Relaxed crystal structures

La2MgCoO6 (P21/c), relaxed in r2SCAN+U:
{"group": "P2_1/n", "cell": {"a": 5.495, "b": 5.43, "c": 7.689, "beta": 89.73}, "sites": [["La", "4e", 0.9963, 0.0095, 0.2494], ["Mg", "2b", 0.5, 0, 0], ["Co", "2c", 0, 0.5, 0], ["O", "4e", 0.0618, 0.4964, 0.2398], ["O", "4e", 0.7497, 0.2702, 0.0331], ["O", "4e", 0.2271, 0.2465, 0.9669]]}

Sm2MgCoO6 (P21/c), relaxed in r2SCAN+U:
{"group": "P2_1/n", "cell": {"a": 5.332, "b": 5.466, "c": 7.58, "beta": 89.79}, "sites": [["Sm", "4e", 0.9876, 0.0522, 0.2505], ["Mg", "2b", 0.5, 0, 0], ["Co", "2c", 0, 0.5, 0], ["O", "4e", 0.0827, 0.4797, 0.2393], ["O", "4e", 0.7185, 0.3011, 0.043], ["O", "4e", 0.1964, 0.2187, 0.9544]]}

Y2MgCoO6 (P21/c), relaxed in r2SCAN+U:
{"group": "P2_1/n", "cell": {"a": 5.219, "b": 5.494, "c": 7.469, "beta": 89.91}, "sites": [["Y", "4e", 0.9829, 0.0666, 0.2512], ["Mg", "2b", 0.5, 0, 0], ["Co", "2c", 0, 0.5, 0], ["O", "4e", 0.0992, 0.4682, 0.2392], ["O", "4e", 0.7071, 0.3108, 0.0491], ["O", "4e", 0.1847, 0.2108, 0.946]]}

Tb2MgCoO6 (P21/c), relaxed in r2SCAN+U:
{"group": "P2_1/n", "cell": {"a": 5.232, "b": 5.491, "c": 7.485, "beta": 89.89}, "sites": [["Tb", "4e", 0.9832, 0.0648, 0.251], ["Mg", "2b", 0.5, 0, 0], ["Co", "2c", 0, 0.5, 0], ["O", "4e", 0.0957, 0.4713, 0.2392], ["O", "4e", 0.7091, 0.309, 0.0479], ["O", "4e", 0.1871, 0.2121, 0.9478]]}
